Relaxed point defects in CdSb2O6 (P312)

Each is one defect in a periodic cell, named by the atoms that it adds and removes. Nearby atoms may have rearranged, and its site needn't be the most stable one. Unless it was free, the lattice is the bulk crystal's, which may come from another functional.

One O vacancy (Cd8O47Sb16, charge +1, atomic moments summing to 0.7 μB), loosely relaxed in r2SCAN:
71
Lattice="0 0 9.6716 10.3862 0 0 5.1931 8.9947 0" pbc="T T T"
O 14.696 7.597 1.146
O 9.587 1.391 1.191
O 6.812 8.924 1.16
O 4.62 1.442 1.287
O 6.846 3.23 1.302
O 4.199 4.245 1.262
O 9.508 4.29 1.348
O 9.364 7.585 1.332
O 12.14 8.833 1.341
O 12.041 2.958 1.398
O 7.001 6.03 1.408
Sb 10.382 2.752 2.429
Sb 5.221 2.976 2.389
Sb 7.87 4.536 2.422
Sb 12.905 4.505 2.363
Sb 7.589 7.602 2.435
Sb 10.399 8.876 2.378
Sb 13.302 7.788 2.525
O 13.79 6.088 3.324
O 8.726 3.05 3.447
O 11.474 7.549 3.399
O 8.693 8.901 3.424
O 5.847 1.431 3.474
O 3.585 3.262 3.487
O 6.211 4.27 3.508
O 11.284 4.275 3.496
O 8.449 6.076 3.507
O 11.178 1.446 3.719
O 6.025 7.639 3.693
O 8.791 0.082 3.755
Cd 2.832 1.652 4.822
Cd 5.202 5.742 4.825
Cd 10.384 5.975 4.85
Sb 0.046 0.033 4.906
Cd 7.561 1.667 4.889
O 9.619 1.448 6.034
O 14.714 7.613 5.975
O 6.863 8.97 6.017
O 4.592 1.463 6.137
O 6.78 3.259 6.133
O 12.035 3.066 6.246
O 4.165 4.296 6.153
O 9.477 4.297 6.19
O 6.991 6.041 6.219
O 12.334 6.078 6.175
O 9.358 7.607 6.189
O 12.104 8.893 6.231
Sb 7.829 4.535 7.235
Sb 10.38 2.799 7.278
Sb 5.168 2.99 7.251
Sb 12.91 4.544 7.264
Sb 7.597 7.602 7.256
Sb 13.177 7.601 7.265
Sb 10.386 8.903 7.253
O 5.797 1.467 8.343
O 8.71 3.072 8.282
O 3.55 3.222 8.349
O 6.197 4.268 8.345
O 13.742 6.03 8.325
O 8.388 6.063 8.338
O 11.408 7.61 8.344
O 8.673 8.888 8.286
O 11.28 4.313 8.355
O 11.148 1.457 8.54
O 6.039 7.617 8.505
O 13.951 8.944 8.515
Cd 7.575 1.627 9.644
Cd 10.236 5.976 9.575
Sb 0.003 0.006 9.662
Cd 2.824 1.595 9.665
Cd 5.232 5.739 9.66

One Cd vacancy (Cd7O48Sb16, charge -1, atomic moments summing to 0.9 μB), loosely relaxed in r2SCAN:
71
Lattice="0 0 9.6716 10.3862 0 0 5.1931 8.9947 0" pbc="T T T"
Cd 5.192 5.782 -0.001
O 14.684 7.63 1.136
O 6.773 8.93 1.146
O 9.635 1.448 1.219
O 4.524 1.467 1.327
O 6.842 3.235 1.28
O 4.185 4.298 1.296
O 12.311 6.051 1.345
O 9.332 7.631 1.315
O 12.062 3.048 1.403
O 9.531 4.311 1.363
O 6.991 6.035 1.381
O 12.084 8.867 1.378
Sb 10.403 2.789 2.437
Sb 5.238 2.987 2.356
Sb 7.846 4.51 2.381
Sb 12.942 4.532 2.417
Sb 7.591 7.598 2.407
Sb 13.14 7.614 2.412
Sb 10.394 8.917 2.383
O 13.783 6.045 3.427
O 8.668 8.893 3.429
O 5.803 1.466 3.498
O 8.746 3.069 3.456
O 3.612 3.237 3.497
O 6.215 4.275 3.52
O 11.321 4.28 3.514
O 8.448 6.057 3.462
O 11.382 7.61 3.506
O 11.176 1.437 3.695
O 6.051 7.607 3.677
O 13.948 8.94 3.684
Cd 2.842 1.631 4.821
Cd 7.561 1.632 4.833
Cd 5.204 5.716 4.843
Cd 10.364 6.005 4.829
Sb 5.195 8.992 4.831
O 9.617 1.438 5.978
O 14.728 7.592 5.967
O 6.824 8.94 5.986
O 4.595 1.475 6.146
O 12.041 3.032 6.239
O 6.821 3.237 6.167
O 4.193 4.249 6.168
O 9.483 4.324 6.156
O 7.015 6.038 6.238
O 12.335 6.047 6.153
O 9.364 7.642 6.207
O 12.097 8.881 6.207
Sb 12.931 4.517 7.248
Sb 13.172 7.587 7.223
Sb 10.359 2.801 7.251
Sb 5.223 2.969 7.31
Sb 7.859 4.53 7.281
Sb 7.594 7.615 7.264
Sb 10.402 8.943 7.286
O 8.746 3.09 8.283
O 6.183 4.344 8.34
O 11.298 4.303 8.319
O 13.776 6.021 8.26
O 8.447 6.093 8.344
O 11.415 7.579 8.299
O 8.653 8.917 8.283
O 5.807 1.454 8.384
O 3.562 3.223 8.369
O 13.947 8.917 8.445
O 11.121 1.459 8.527
O 6.037 7.657 8.522
Sb 10.291 0.055 9.665
Cd 2.783 1.607 9.667
Cd 10.394 5.987 9.67

One Sb vacancy (Cd8O48Sb15, charge -5), loosely relaxed in r2SCAN:
71
Lattice="0 0 9.6716 10.3862 0 0 5.1931 8.9947 0" pbc="T T T"
Sb 0.004 0.001 0.01
Cd 10.392 5.994 0.135
Cd 2.954 1.702 0.187
Cd 7.448 1.697 0.181
Cd 5.178 5.594 0.181
O 4.803 1.294 1.048
O 6.857 3.496 1.041
O 9.626 1.442 1.14
O 3.942 4.173 1.073
O 14.714 7.614 1.14
O 6.83 8.932 1.136
O 12.024 2.977 1.427
O 9.484 4.318 1.39
O 6.946 6.09 1.422
O 12.301 6.05 1.391
O 9.383 7.607 1.394
O 12.189 8.918 1.426
Sb 5.198 0.081 2.418
Sb 10.383 2.826 2.418
Sb 2.679 4.447 2.426
Sb 7.703 4.45 2.409
Sb 7.637 7.581 2.416
Sb 13.14 7.578 2.42
O 8.742 2.978 3.407
O 11.284 4.318 3.445
O 8.472 6.051 3.445
O 13.831 6.084 3.412
O 11.395 7.607 3.443
O 8.591 8.922 3.407
O 11.144 1.446 3.698
O 6.063 7.619 3.695
O 13.948 8.929 3.699
O 5.594 1.305 3.772
O 3.526 3.488 3.787
O 6.431 4.18 3.753
Cd 2.934 1.695 4.657
Cd 7.438 1.692 4.652
Cd 5.214 5.605 4.66
Cd 10.381 5.996 4.701
Sb 10.385 0.002 4.827
O 9.601 1.436 5.996
O 14.731 7.6 5.997
O 6.828 8.957 5.995
O 4.5 1.475 6.221
O 12.031 3.064 6.217
O 6.866 3.164 6.22
O 9.491 4.299 6.178
O 4.222 4.371 6.224
O 7.028 6.042 6.216
O 12.305 6.074 6.178
O 9.363 7.626 6.178
O 12.107 8.89 6.218
Sb 5.196 3.003 7.248
Sb 12.916 4.537 7.25
Sb 10.388 2.767 7.255
Sb 7.858 4.539 7.255
Sb 7.59 7.615 7.255
Sb 13.185 7.614 7.254
Sb 10.39 8.921 7.253
O 5.895 1.479 8.276
O 8.742 3.066 8.29
O 3.526 3.158 8.277
O 11.284 4.298 8.331
O 6.163 4.373 8.275
O 13.749 6.038 8.289
O 8.469 6.074 8.331
O 11.413 7.626 8.333
O 8.671 8.894 8.286
O 11.172 1.437 8.514
O 6.045 7.601 8.511
O 13.948 8.956 8.514

One Sb vacancy (Cd8O48Sb15, charge -4, atomic moments summing to 0.9 μB), loosely relaxed in r2SCAN:
71
Lattice="0 0 9.6716 10.3862 0 0 5.1931 8.9947 0" pbc="T T T"
Sb 0.003 0.001 0.005
Cd 10.39 5.996 0.106
Cd 2.94 1.691 0.169
Cd 7.463 1.687 0.162
Cd 5.179 5.615 0.163
O 4.794 1.332 1.091
O 9.621 1.441 1.143
O 6.831 3.469 1.089
O 3.976 4.168 1.101
O 14.718 7.613 1.143
O 6.829 8.936 1.139
O 12.023 2.989 1.417
O 9.476 4.312 1.382
O 6.957 6.079 1.421
O 12.305 6.055 1.378
O 9.38 7.614 1.386
O 12.176 8.915 1.423
Sb 5.196 0.054 2.418
Sb 10.384 2.813 2.417
Sb 2.653 4.464 2.412
Sb 7.732 4.466 2.419
Sb 7.627 7.588 2.417
Sb 13.151 7.585 2.419
O 8.743 2.988 3.415
O 11.292 4.313 3.449
O 13.82 6.075 3.412
O 8.603 8.917 3.414
O 8.464 6.052 3.459
O 11.398 7.616 3.453
O 5.605 1.339 3.736
O 11.149 1.444 3.694
O 3.548 3.463 3.74
O 6.398 4.167 3.721
O 6.059 7.615 3.693
O 13.948 8.933 3.696
Cd 2.92 1.688 4.675
Cd 7.453 1.681 4.673
Cd 5.212 5.622 4.675
Cd 10.385 5.996 4.728
Sb 10.386 0.001 4.832
O 9.602 1.437 5.993
O 14.73 7.598 5.994
O 6.829 8.957 5.991
O 4.516 1.476 6.206
O 12.035 3.064 6.217
O 6.857 3.176 6.207
O 9.492 4.296 6.177
O 4.214 4.355 6.207
O 7.024 6.038 6.22
O 12.308 6.075 6.177
O 9.361 7.625 6.178
O 12.105 8.894 6.221
Sb 5.194 3.002 7.249
Sb 10.386 2.765 7.255
Sb 7.86 4.537 7.255
Sb 12.917 4.538 7.251
Sb 7.59 7.618 7.255
Sb 13.189 7.614 7.254
Sb 10.386 8.921 7.253
O 5.877 1.478 8.293
O 8.737 3.063 8.291
O 3.532 3.171 8.291
O 11.284 4.296 8.328
O 6.173 4.356 8.292
O 13.755 6.035 8.288
O 8.466 6.075 8.329
O 11.415 7.627 8.329
O 8.671 8.899 8.288
O 11.172 1.439 8.517
O 6.047 7.6 8.513
O 13.946 8.956 8.516

One interstitial O atom (Cd8O49Sb16, charge -2), loosely relaxed in r2SCAN:
73
Lattice="0 0 9.6716 10.3862 0 0 5.1931 8.9947 0" pbc="T T T"
Cd 5.273 5.871 0.009
Cd 2.754 1.658 0.076
Cd 10.403 5.934 0.053
Sb 0.063 0.097 0.163
O 6.981 8.097 0.65
O 9.296 1.493 1.063
O 12.027 3.44 1.145
O 14.739 7.66 1.242
O 4.552 1.444 1.342
O 9.493 4.238 1.35
O 6.818 3.12 1.385
O 4.256 4.363 1.36
O 12.35 6.192 1.364
O 9.443 7.503 1.419
O 6.967 5.795 1.53
O 12.064 8.934 1.453
O 1.181 1.069 1.621
Sb 10.5 2.635 2.276
Sb 5.18 2.98 2.432
Sb 12.92 4.609 2.387
Sb 7.597 7.475 2.383
Sb 7.914 4.39 2.489
Sb 13.18 7.664 2.458
Sb 10.359 8.88 2.46
O 8.838 2.957 3.445
O 8.613 8.847 3.415
O 3.521 3.218 3.465
O 11.316 4.246 3.456
O 8.46 5.992 3.541
O 13.77 6.059 3.472
O 5.724 1.443 3.575
O 6.246 4.152 3.624
O 11.433 7.648 3.572
O 6.05 7.628 3.673
O 13.966 8.991 3.695
O 11.078 1.596 3.996
Cd 2.793 1.61 4.808
Cd 7.57 1.638 4.822
Cd 5.222 5.744 4.801
Cd 10.399 5.935 4.818
Sb 10.385 0.015 4.884
O 14.657 7.59 5.937
O 6.833 8.926 5.993
O 9.528 1.359 6.13
O 4.547 1.464 6.147
O 4.146 4.294 6.143
O 12.026 3.065 6.247
O 6.79 3.204 6.191
O 9.432 4.269 6.16
O 6.981 6.02 6.242
O 12.301 6.105 6.2
O 9.313 7.585 6.215
O 12.089 8.93 6.27
Sb 10.348 2.771 7.256
Sb 5.141 2.997 7.254
Sb 7.822 4.54 7.271
Sb 12.878 4.559 7.261
Sb 7.523 7.613 7.316
Sb 13.191 7.637 7.306
Sb 10.345 8.886 7.252
O 8.695 3.083 8.29
O 11.214 4.343 8.278
O 13.755 6.019 8.301
O 5.823 7.68 8.292
O 8.635 8.936 8.277
O 5.708 1.468 8.357
O 3.523 3.236 8.352
O 6.161 4.28 8.368
O 8.382 6.071 8.382
O 11.395 7.634 8.352
O 11.139 1.484 8.531
O 13.937 8.911 8.596
Cd 7.469 1.576 9.591

One interstitial O atom (Cd8O49Sb16, charge -1, atomic moments summing to 0.9 μB), loosely relaxed in r2SCAN:
73
Lattice="0 0 9.6716 10.3862 0 0 5.1931 8.9947 0" pbc="T T T"
Cd 2.777 1.664 0.019
Cd 5.226 5.819 0.028
Cd 10.392 5.95 0.037
Sb 10.39 0.092 0.078
O 7.068 8.197 0.776
O 9.333 1.524 1.077
O 12.013 3.319 1.233
O 14.746 7.664 1.203
O 4.536 1.425 1.35
O 4.207 4.324 1.35
O 6.786 3.139 1.363
O 9.479 4.256 1.362
O 12.35 6.153 1.356
O 12.08 8.923 1.436
O 1.186 0.933 1.479
O 6.989 5.844 1.51
O 9.466 7.46 1.482
Sb 10.445 2.673 2.316
Sb 5.156 2.969 2.433
Sb 12.904 4.592 2.416
Sb 13.187 7.647 2.442
Sb 7.878 4.39 2.476
Sb 7.648 7.439 2.486
Sb 10.381 8.878 2.464
O 8.795 2.96 3.453
O 3.515 3.218 3.491
O 11.289 4.262 3.474
O 13.782 6.054 3.461
O 8.639 8.849 3.45
O 5.737 1.446 3.567
O 6.215 4.173 3.596
O 8.441 5.948 3.592
O 11.458 7.647 3.568
O 6.055 7.621 3.684
O 13.971 8.979 3.682
O 11.106 1.556 3.88
Cd 2.794 1.617 4.831
Cd 7.558 1.631 4.834
Cd 5.208 5.742 4.817
Cd 10.407 5.953 4.833
Sb 10.378 0.015 4.867
O 14.677 7.606 5.963
O 6.817 8.942 5.994
O 9.552 1.396 6.069
O 4.554 1.474 6.149
O 4.144 4.295 6.141
O 12.022 3.074 6.235
O 6.792 3.224 6.183
O 9.437 4.292 6.172
O 12.302 6.103 6.19
O 9.313 7.604 6.202
O 6.964 6.035 6.255
O 12.087 8.933 6.263
Sb 10.346 2.789 7.244
Sb 5.149 3.008 7.251
Sb 7.822 4.55 7.275
Sb 12.883 4.562 7.257
Sb 7.539 7.621 7.294
Sb 13.176 7.631 7.286
Sb 10.346 8.9 7.251
O 8.694 3.081 8.286
O 11.233 4.33 8.297
O 13.756 6.033 8.291
O 11.393 7.637 8.341
O 8.633 8.934 8.276
O 5.709 1.475 8.36
O 3.532 3.254 8.353
O 6.165 4.288 8.371
O 8.39 6.088 8.373
O 5.891 7.671 8.397
O 11.129 1.475 8.494
O 13.922 8.939 8.563
Cd 7.468 1.599 9.603

One interstitial Sb atom (Cd8O48Sb17, charge +5), loosely relaxed in r2SCAN:
73
Lattice="0 0 9.6716 10.3862 0 0 5.1931 8.9947 0" pbc="T T T"
O 1.612 0.001 1.113
O 9.575 1.393 1.113
O 4.391 7.593 1.115
O 4.582 1.478 1.29
O 6.808 3.225 1.292
O 4.181 4.284 1.294
O 9.537 4.515 1.373
O 12.086 5.994 1.37
O 9.533 7.463 1.369
O 12.012 3.037 1.476
O 7.012 6.063 1.469
O 12.133 8.88 1.472
Sb 5.192 0.014 2.413
Sb 10.385 2.565 2.414
Sb 5.19 2.995 2.415
Sb 2.609 4.484 2.419
Sb 7.771 4.486 2.415
Sb 10.386 5.992 2.416
Sb 7.412 7.708 2.414
Sb 13.358 7.712 2.415
O 8.756 3.036 3.357
O 13.757 6.066 3.359
O 8.637 8.88 3.354
O 5.802 1.478 3.537
O 3.575 3.225 3.541
O 6.198 4.283 3.537
O 11.233 4.523 3.466
O 8.682 5.998 3.46
O 11.238 7.466 3.46
O 8.773 0.004 3.715
O 0.808 1.396 3.718
O 5.994 7.593 3.715
Sb -0.001 -0.001 4.933
Cd 2.826 1.619 4.912
Cd 7.565 1.636 4.913
Cd 5.186 5.733 4.913
Cd 10.385 5.995 5.443
O 9.59 1.434 6.005
O 14.731 7.588 6.001
O 6.833 8.962 6.002
O 4.61 1.485 6.134
O 6.794 3.251 6.132
O 4.173 4.26 6.134
O 12.019 3.085 6.19
O 9.44 4.22 6.174
O 7.049 6.036 6.191
O 12.394 6.064 6.177
O 9.321 7.702 6.174
O 12.089 8.864 6.188
Sb 10.386 2.756 7.251
Sb 5.193 3 7.251
Sb 7.815 4.511 7.252
Sb 12.957 4.511 7.253
Sb 7.581 7.615 7.252
Sb 13.192 7.615 7.251
Sb 10.385 8.963 7.251
O 8.753 3.086 8.313
O 11.331 4.22 8.328
O 13.723 6.036 8.313
O 8.38 6.064 8.326
O 11.452 7.704 8.328
O 8.683 8.866 8.313
O 5.777 1.485 8.366
O 3.592 3.25 8.37
O 6.213 4.258 8.37
O 11.181 1.435 8.5
O 6.04 7.587 8.499
O 13.939 8.962 8.499
Cd 10.389 5.997 9.061
Cd 2.818 1.638 9.59
Cd 7.559 1.621 9.588
Cd 5.199 5.732 9.589
Sb 5.193 8.992 9.568

One interstitial Sb atom (Cd8O48Sb17, charge +3), loosely relaxed in r2SCAN:
73
Lattice="0 0 9.6716 10.3862 0 0 5.1931 8.9947 0" pbc="T T T"
Cd 5.196 5.713 0.016
Sb 5.243 8.945 0.007
Sb 10.854 5.1 0.297
O 6.924 8.877 1.145
O 9.669 1.393 1.173
O 11.853 3.35 1.225
O 14.736 7.572 1.168
O 4.563 1.291 1.337
O 6.843 3.162 1.314
O 4.143 4.185 1.308
O 9.436 4.158 1.399
O 7.021 6.013 1.434
O 12.387 5.962 1.405
O 12.04 8.789 1.42
O 9.42 7.388 1.76
Sb 5.193 2.881 2.348
Sb 10.358 2.68 2.511
Sb 7.776 4.498 2.488
Sb 13.229 7.614 2.466
Sb 2.616 4.491 2.568
Sb 7.555 7.568 2.556
Sb 10.411 8.847 2.633
O 5.839 1.451 3.54
O 3.546 3.052 3.46
O 8.722 3.054 3.5
O 6.122 4.184 3.501
O 11.311 4.201 3.527
O 13.832 6.018 3.477
O 8.335 5.978 3.631
O 11.512 7.558 3.603
O 8.641 8.886 3.557
O 0.813 1.375 3.679
O 5.981 7.581 3.702
O 13.969 8.988 3.661
Cd 7.59 1.674 4.843
Cd 5.287 5.714 4.846
Sb 15.547 8.966 4.845
Cd 2.802 1.595 4.909
Cd 10.37 5.923 4.857
O 9.604 1.409 5.978
O 4.697 1.56 6.012
O 4.375 7.566 5.99
O 6.785 8.97 5.973
O 4.245 4.252 6.09
O 9.349 7.65 6.07
O 12.225 8.884 6.098
O 12.056 3.037 6.209
O 6.903 3.259 6.174
O 9.564 4.274 6.239
O 7.046 6 6.199
O 12.339 6.045 6.158
Sb 10.471 8.973 6.975
Sb 7.56 7.62 7.147
Sb 10.402 2.69 7.223
Sb 5.277 3.015 7.25
Sb 2.622 4.513 7.153
Sb 13.227 7.59 7.228
Sb 7.917 4.546 7.279
O 8.69 8.991 8.108
O 11.429 7.71 8.17
O 5.846 1.429 8.26
O 3.627 3.222 8.303
O 11.434 4.127 8.332
O 13.745 5.996 8.284
O 8.443 6.157 8.281
O 8.828 3.097 8.356
O 6.269 4.291 8.379
O 11.193 1.408 8.532
O 6.087 7.59 8.5
O 13.987 8.912 8.521
Cd 9.684 7.592 9.437
Cd 7.588 1.539 9.653
Cd 2.81 1.695 9.655

One interstitial Sb atom (Cd8O48Sb17, charge +4, atomic moments summing to 0.8 μB), loosely relaxed in r2SCAN:
73
Lattice="0 0 9.6716 10.3862 0 0 5.1931 8.9947 0" pbc="T T T"
O 1.609 0.011 1.108
O 9.566 1.387 1.105
O 4.399 7.589 1.109
O 4.578 1.484 1.29
O 6.806 3.22 1.289
O 4.19 4.283 1.291
O 9.534 4.514 1.369
O 12.094 5.995 1.367
O 9.532 7.471 1.365
O 12.026 3.038 1.467
O 7.005 6.053 1.463
O 12.128 8.891 1.463
Sb 5.192 0.018 2.414
Sb 10.384 2.559 2.414
Sb 5.192 2.996 2.415
Sb 2.615 4.484 2.418
Sb 7.768 4.483 2.415
Sb 10.386 5.995 2.416
Sb 7.409 7.711 2.415
Sb 13.361 7.712 2.415
O 8.743 3.038 3.367
O 13.765 6.055 3.367
O 8.643 8.892 3.365
O 5.807 1.483 3.538
O 3.578 3.22 3.542
O 6.192 4.283 3.54
O 11.236 4.517 3.467
O 8.675 5.997 3.463
O 11.24 7.473 3.465
O 8.775 0.013 3.721
O 0.817 1.389 3.726
O 5.985 7.59 3.721
Cd 2.826 1.613 4.9
Cd 7.572 1.64 4.901
Cd 5.18 5.736 4.902
Sb 5.192 8.993 4.935
Cd 10.385 5.995 5.409
O 9.59 1.437 6.009
O 14.728 7.585 6.007
O 6.835 8.959 6.01
O 4.604 1.484 6.136
O 6.796 3.246 6.136
O 4.176 4.262 6.137
O 12.023 3.087 6.188
O 9.443 4.226 6.177
O 7.046 6.032 6.192
O 12.387 6.064 6.178
O 9.324 7.695 6.178
O 12.086 8.866 6.187
Sb 13.189 7.613 7.249
Sb 10.386 2.759 7.251
Sb 5.193 2.997 7.251
Sb 7.818 4.512 7.252
Sb 12.954 4.512 7.251
Sb 7.582 7.614 7.253
Sb 10.386 8.961 7.251
O 8.749 3.088 8.315
O 11.327 4.226 8.325
O 13.725 6.032 8.312
O 8.385 6.065 8.325
O 11.448 7.696 8.325
O 8.685 8.868 8.314
O 5.782 1.484 8.364
O 3.59 3.245 8.366
O 6.209 4.261 8.366
O 11.18 1.439 8.494
O 6.042 7.585 8.494
O 13.936 8.958 8.492
Cd 10.388 5.996 9.094
Cd 2.811 1.641 9.602
Cd 7.559 1.614 9.601
Cd 5.205 5.735 9.601
Sb 5.192 8.992 9.566

O in place of one Cd atom (Cd7O49Sb16, charge +2, atomic moments summing to 1.7 μB), loosely relaxed in r2SCAN:
72
Lattice="0 0 9.6716 10.3862 0 0 5.1931 8.9947 0" pbc="T T T"
Cd 7.551 1.619 0.036
O 9.267 4.497 0.894
O 9.643 1.51 1.105
O 14.72 7.649 1.15
O 1.583 0.025 1.199
O 4.568 1.496 1.306
O 12.051 3.089 1.347
O 6.763 3.302 1.29
O 4.16 4.321 1.304
O 12.341 6.152 1.329
O 6.891 6.126 1.419
O 9.256 7.708 1.353
O 12.105 8.962 1.431
Sb 10.509 2.667 2.441
Sb 5.148 3.011 2.408
Sb 7.726 4.634 2.379
Sb 12.906 4.602 2.387
Sb 13.178 7.637 2.409
Sb 7.578 7.685 2.439
Sb 10.354 8.928 2.4
O 8.783 3.166 3.163
O 11.221 4.314 3.387
O 5.768 1.494 3.513
O 3.526 3.282 3.494
O 6.185 4.282 3.546
O 8.449 6.081 3.451
O 13.762 6.068 3.46
O 11.393 7.612 3.467
O 8.67 8.929 3.512
O 0.822 1.398 3.691
O 6.057 7.598 3.739
O 13.95 8.989 3.659
Cd 7.553 1.641 4.783
Cd 2.871 1.669 4.828
Cd 10.363 5.988 4.839
Sb 15.548 8.989 4.829
Cd 5.181 5.735 4.878
O 9.602 1.463 5.92
O 1.614 0.027 5.961
O 14.755 7.604 5.996
O 12.061 3.055 6.149
O 6.79 3.231 6.114
O 4.589 1.429 6.173
O 4.169 4.267 6.152
O 9.48 4.285 6.206
O 12.291 6.075 6.182
O 12.122 8.898 6.192
O 9.339 7.581 6.274
O 7.134 6.039 6.505
Sb 10.443 2.734 7.228
Sb 13.191 7.601 7.239
Sb 7.554 7.79 7.216
Sb 5.173 2.971 7.254
Sb 7.871 4.385 7.281
Sb 12.892 4.523 7.261
Sb 10.431 8.894 7.278
O 8.745 2.915 8.241
O 13.803 6.019 8.234
O 11.3 4.164 8.315
O 11.494 7.634 8.344
O 8.692 8.906 8.32
O 5.817 1.461 8.359
O 3.576 3.232 8.357
O 6.24 4.221 8.373
O 0.812 1.357 8.452
O 13.974 8.934 8.506
O 6.123 7.602 8.551
O 8.56 5.766 8.784
Cd 5.167 5.74 9.622
Sb 0.008 0.011 9.661
Cd 2.809 1.643 9.661
O 9.58 5.506 9.667

O in place of one Cd atom (Cd7O49Sb16, charge -2), loosely relaxed in r2SCAN:
72
Lattice="0 0 9.6716 10.3862 0 0 5.1931 8.9947 0" pbc="T T T"
Cd 2.789 1.643 0.016
Cd 7.583 1.603 0.006
Cd 5.187 5.74 0.003
Sb 5.199 8.992 0.018
O 9.617 1.428 1.157
O 14.723 7.614 1.165
O 6.807 8.946 1.176
O 4.562 1.48 1.327
O 6.801 3.221 1.321
O 4.173 4.284 1.315
O 12.387 6.097 1.345
O 12.055 3.028 1.437
O 9.45 4.205 1.351
O 6.958 6.025 1.44
O 9.284 7.683 1.372
O 12.109 8.954 1.452
Sb 10.356 2.799 2.418
Sb 5.18 2.998 2.419
Sb 7.87 4.531 2.414
Sb 12.892 4.561 2.405
Sb 7.612 7.609 2.433
Sb 13.158 7.584 2.409
Sb 10.356 8.899 2.42
O 5.757 1.472 3.533
O 8.7 3.035 3.498
O 3.562 3.262 3.519
O 6.208 4.278 3.52
O 11.275 4.298 3.502
O 13.769 6.029 3.487
O 8.441 6.061 3.52
O 11.408 7.63 3.506
O 8.654 8.915 3.516
O 11.145 1.445 3.665
O 6.055 7.613 3.694
O 13.944 8.933 3.669
Sb 10.375 0.017 4.809
Cd 2.84 1.644 4.832
Cd 7.546 1.582 4.826
Cd 5.181 5.737 4.842
Cd 10.394 6.004 4.837
O 9.623 1.445 5.98
O 14.734 7.626 5.984
O 6.807 8.975 5.971
O 6.796 3.218 6.128
O 4.163 4.249 6.146
O 4.598 1.413 6.181
O 12.064 3.043 6.172
O 9.515 4.306 6.194
O 6.983 6.027 6.235
O 12.306 6.075 6.199
O 9.345 7.592 6.221
O 12.09 8.892 6.189
Sb 7.857 4.491 7.226
Sb 7.553 7.66 7.228
Sb 10.427 2.768 7.266
Sb 5.178 2.959 7.252
Sb 12.899 4.531 7.271
Sb 13.189 7.624 7.26
Sb 10.402 8.84 7.335
O 8.711 2.983 8.226
O 13.839 6.021 8.225
O 6.202 4.264 8.338
O 8.623 8.97 8.251
O 5.805 1.469 8.373
O 3.585 3.226 8.363
O 11.359 4.129 8.358
O 11.596 7.761 8.401
O 11.181 1.389 8.505
O 8.283 6.085 8.457
O 6.031 7.606 8.52
O 14.006 8.97 8.501
O 9.649 6.319 8.731

O in place of one Cd atom (Cd7O49Sb16, charge +3, atomic moments summing to 2.6 μB), loosely relaxed in r2SCAN:
72
Lattice="0 0 9.6716 10.3862 0 0 5.1931 8.9947 0" pbc="T T T"
Cd 7.546 1.655 0.035
O 9.563 5.523 0.003
O 9.262 4.523 0.884
O 9.626 1.497 1.115
O 14.716 7.625 1.14
O 1.57 0.04 1.201
O 4.579 1.51 1.283
O 6.756 3.317 1.281
O 4.142 4.347 1.328
O 9.24 7.723 1.326
O 12.049 3.106 1.358
O 6.894 6.139 1.415
O 12.22 6.183 1.395
O 12.118 8.95 1.396
Sb 10.5 2.667 2.435
Sb 5.155 3.006 2.408
Sb 7.731 4.641 2.375
Sb 12.91 4.585 2.439
Sb 7.579 7.698 2.433
Sb 13.226 7.688 2.423
Sb 10.357 8.925 2.358
O 8.78 3.168 3.172
O 11.214 4.32 3.404
O 11.401 7.53 3.382
O 5.799 1.469 3.486
O 3.549 3.28 3.521
O 6.197 4.265 3.547
O 8.443 6.091 3.457
O 13.753 6.086 3.457
O 8.688 8.933 3.497
O 8.755 0.025 3.679
O 0.825 1.407 3.695
O 6.049 7.605 3.727
Sb 10.376 0.003 4.826
Cd 2.864 1.662 4.826
Cd 7.557 1.67 4.796
Cd 10.313 5.961 4.833
Cd 5.211 5.722 4.861
O 9.604 1.448 5.931
O 1.621 0.026 5.96
O 4.394 7.584 5.979
O 4.602 1.449 6.141
O 6.786 3.247 6.117
O 12.075 3.068 6.161
O 4.164 4.3 6.178
O 9.492 4.278 6.204
O 12.138 8.885 6.205
O 12.216 6.122 6.281
O 9.338 7.567 6.255
O 7.13 6.034 6.497
Sb 10.452 2.726 7.225
Sb 13.263 7.624 7.232
Sb 7.548 7.781 7.223
Sb 10.417 8.902 7.22
Sb 5.175 2.973 7.255
Sb 7.88 4.388 7.287
Sb 12.896 4.519 7.301
O 8.761 2.914 8.245
O 5.83 1.424 8.334
O 11.3 4.151 8.34
O 13.802 6.032 8.262
O 11.451 7.494 8.262
O 8.708 8.894 8.304
O 3.592 3.227 8.378
O 6.248 4.203 8.382
O 0.815 1.351 8.456
O 6.101 7.601 8.543
O 13.952 8.943 8.519
O 8.561 5.764 8.793
Cd 5.197 5.72 9.625
Sb 10.39 0.012 9.666
Cd 2.804 1.63 9.665
